Relaxed structures: I41/amd Sn(101) on I4/m Nb5Se4(110)

5 cells of Sn(101) on 4 of Nb5Se4(110), with [10-1] along [001]; the film is strained by +3.6% and −4.0% in the plane and +0.9% along its normal. The learned potential PET-MAD placed the film on the substrate, for up to three pairs of terminations. DFT then relaxed up to 6 Å on each side of the interface, with the rest of the substrate held and the rest of the film rigid, and the same atoms of each slab alone.

The interface (Nb40Se32Sn50), relaxed in r2SCAN+rVV10:
122
Lattice="6.8886 0 0 3.4443 14.0067 0 0 0 40.32" pbc="T T F"
Se 3.444 5.51 7.059
Se 6.888 5.51 7.059
Se 5.166 12.514 7.059
Se 8.611 12.514 7.059
Nb 3.445 0.494 7.488
Nb 6.889 0.494 7.488
Nb 5.167 7.498 7.488
Nb 8.611 7.498 7.488
Se 1.724 2.446 7.754
Se 5.168 2.446 7.754
Se 3.446 9.45 7.754
Se 6.89 9.45 7.754
Nb 1.723 4.702 9.002
Nb 5.168 4.702 9.002
Nb 3.446 11.705 9.002
Nb 6.89 11.705 9.002
Nb 3.445 6.944 9.471
Nb 6.89 6.944 9.471
Nb 5.167 13.947 9.471
Nb 8.612 13.947 9.471
Nb 3.445 2.243 9.853
Nb 6.889 2.243 9.853
Nb 5.167 9.246 9.853
Nb 8.611 9.246 9.853
Se 3.444 4.592 11.046
Se 6.889 4.592 11.046
Se 5.166 11.595 11.046
Se 8.611 11.595 11.046
Nb 1.722 6.522 11.67
Nb 5.166 6.522 11.67
Nb 3.444 13.525 11.67
Nb 6.889 13.525 11.67
Se 1.722 1.567 11.798
Se 5.166 1.567 11.798
Se 3.444 8.57 11.798
Se 6.889 8.57 11.798
Se 1.722 5.437 14.039
Se 5.166 5.437 14.039
Se 3.444 12.44 14.039
Se 6.889 12.44 14.039
Nb 1.722 0.481 14.167
Nb 5.166 0.481 14.167
Nb 3.444 7.485 14.167
Nb 6.889 7.485 14.167
Se 3.448 2.405 14.834
Se 6.889 2.406 14.824
Se 8.609 9.392 14.849
Se 5.169 9.393 14.885
Nb 3.463 4.774 15.947
Nb 6.872 4.773 15.935
Nb 5.171 11.789 15.957
Nb 8.614 11.776 15.951
Nb 3.444 0.028 16.408
Nb 6.894 0.027 16.401
Nb 5.165 7.027 16.442
Nb 8.612 7.021 16.443
Nb 1.719 2.294 16.858
Nb 5.178 2.288 16.862
Nb 3.413 9.275 16.874
Nb 6.921 9.264 16.89
Se 5.18 4.603 18.026
Se 1.713 4.658 17.98
Se 3.443 11.604 18.032
Se 6.899 11.608 18.031
Nb 5.158 13.555 18.568
Nb 8.629 13.569 18.565
Nb 3.509 6.512 18.684
Nb 6.824 6.521 18.685
Se 3.441 1.596 18.759
Se 6.904 1.597 18.776
Se 8.619 8.488 18.838
Se 5.155 8.589 18.774
Sn 3.205 4.641 21.027
Sn 6.898 13.225 21.009
Sn 3.377 13.215 21.094
Sn 7.188 4.869 21.248
Sn 6.599 7.737 21.468
Sn 3.714 7.495 21.647
Sn 3.217 10.398 21.747
Sn 6.622 2.052 21.824
Sn 3.71 1.944 22.121
Sn 7.181 10.54 22.064
Sn 5.01 5.032 23.518
Sn 8.483 7.434 23.765
Sn 8.55 13.271 24.006
Sn 1.596 2.049 24.147
Sn 5.051 10.448 24.114
Sn 8.884 10.319 24.739
Sn 5.466 2.247 24.828
Sn 2.186 4.832 25.022
Sn 5.564 7.612 25.004
Sn 5.677 13.25 24.975
Sn 3.165 2.054 26.789
Sn 6.609 4.855 26.789
Sn 3.165 7.656 26.789
Sn 6.609 10.458 26.789
Sn 10.054 13.259 26.789
Sn 7.162 2.053 27.766
Sn 3.718 4.855 27.766
Sn 7.162 7.656 27.766
Sn 3.718 10.457 27.766
Sn 7.162 13.259 27.766
Sn 4.774 2.05 29.604
Sn 1.33 4.851 29.604
Sn 4.774 7.652 29.604
Sn 8.218 10.454 29.604
Sn 4.774 13.255 29.604
Sn 1.89 2.052 30.636
Sn 5.334 4.853 30.636
Sn 1.89 7.654 30.636
Sn 5.334 10.456 30.636
Sn 8.778 13.257 30.636
Sn 6.199 2.052 32.393
Sn 2.755 4.854 32.393
Sn 6.199 7.655 32.393
Sn 2.755 10.456 32.393
Sn 6.199 13.258 32.393
Sn 3.389 2.052 33.326
Sn 6.833 4.853 33.326
Sn 3.389 7.655 33.326
Sn 6.833 10.456 33.326
Sn 3.389 13.257 33.326

The strained slab of I41/amd Sn(101) alone (Sn50), relaxed in r2SCAN+rVV10:
50
Lattice="6.8886 0 0 3.4443 14.0067 0 0 0 25.6" pbc="T T F"
Sn 6.996 2.004 6.669
Sn 3.551 4.805 6.671
Sn 6.995 7.607 6.677
Sn 3.552 10.408 6.673
Sn 6.995 13.21 6.675
Sn 4.173 2.01 7.668
Sn 7.616 4.809 7.668
Sn 4.169 7.611 7.668
Sn 7.616 10.414 7.668
Sn 4.169 13.216 7.668
Sn 1.589 2.009 9.369
Sn 5.034 4.811 9.371
Sn 8.479 7.611 9.374
Sn 5.034 10.414 9.372
Sn 8.479 13.215 9.373
Sn 5.596 2.018 10.472
Sn 2.151 4.817 10.471
Sn 5.595 7.62 10.47
Sn 9.04 10.422 10.471
Sn 5.595 13.223 10.47
Sn 3.194 2.032 12.314
Sn 6.638 4.834 12.314
Sn 3.194 7.635 12.314
Sn 6.638 10.436 12.314
Sn 10.083 13.238 12.314
Sn 7.191 2.032 13.292
Sn 3.747 4.833 13.292
Sn 7.191 7.635 13.292
Sn 3.747 10.436 13.292
Sn 7.191 13.238 13.292
Sn 4.803 2.028 15.13
Sn 1.358 4.83 15.13
Sn 4.803 7.631 15.13
Sn 8.247 10.432 15.13
Sn 4.803 13.234 15.13
Sn 1.919 2.03 16.161
Sn 5.363 4.832 16.161
Sn 1.919 7.633 16.161
Sn 5.363 10.434 16.161
Sn 8.807 13.236 16.161
Sn 6.228 2.031 17.919
Sn 2.784 4.832 17.919
Sn 6.228 7.634 17.919
Sn 2.784 10.435 17.919
Sn 6.228 13.236 17.919
Sn 3.418 2.031 18.852
Sn 6.862 4.832 18.852
Sn 3.418 7.633 18.852
Sn 6.862 10.435 18.852
Sn 3.418 13.236 18.852
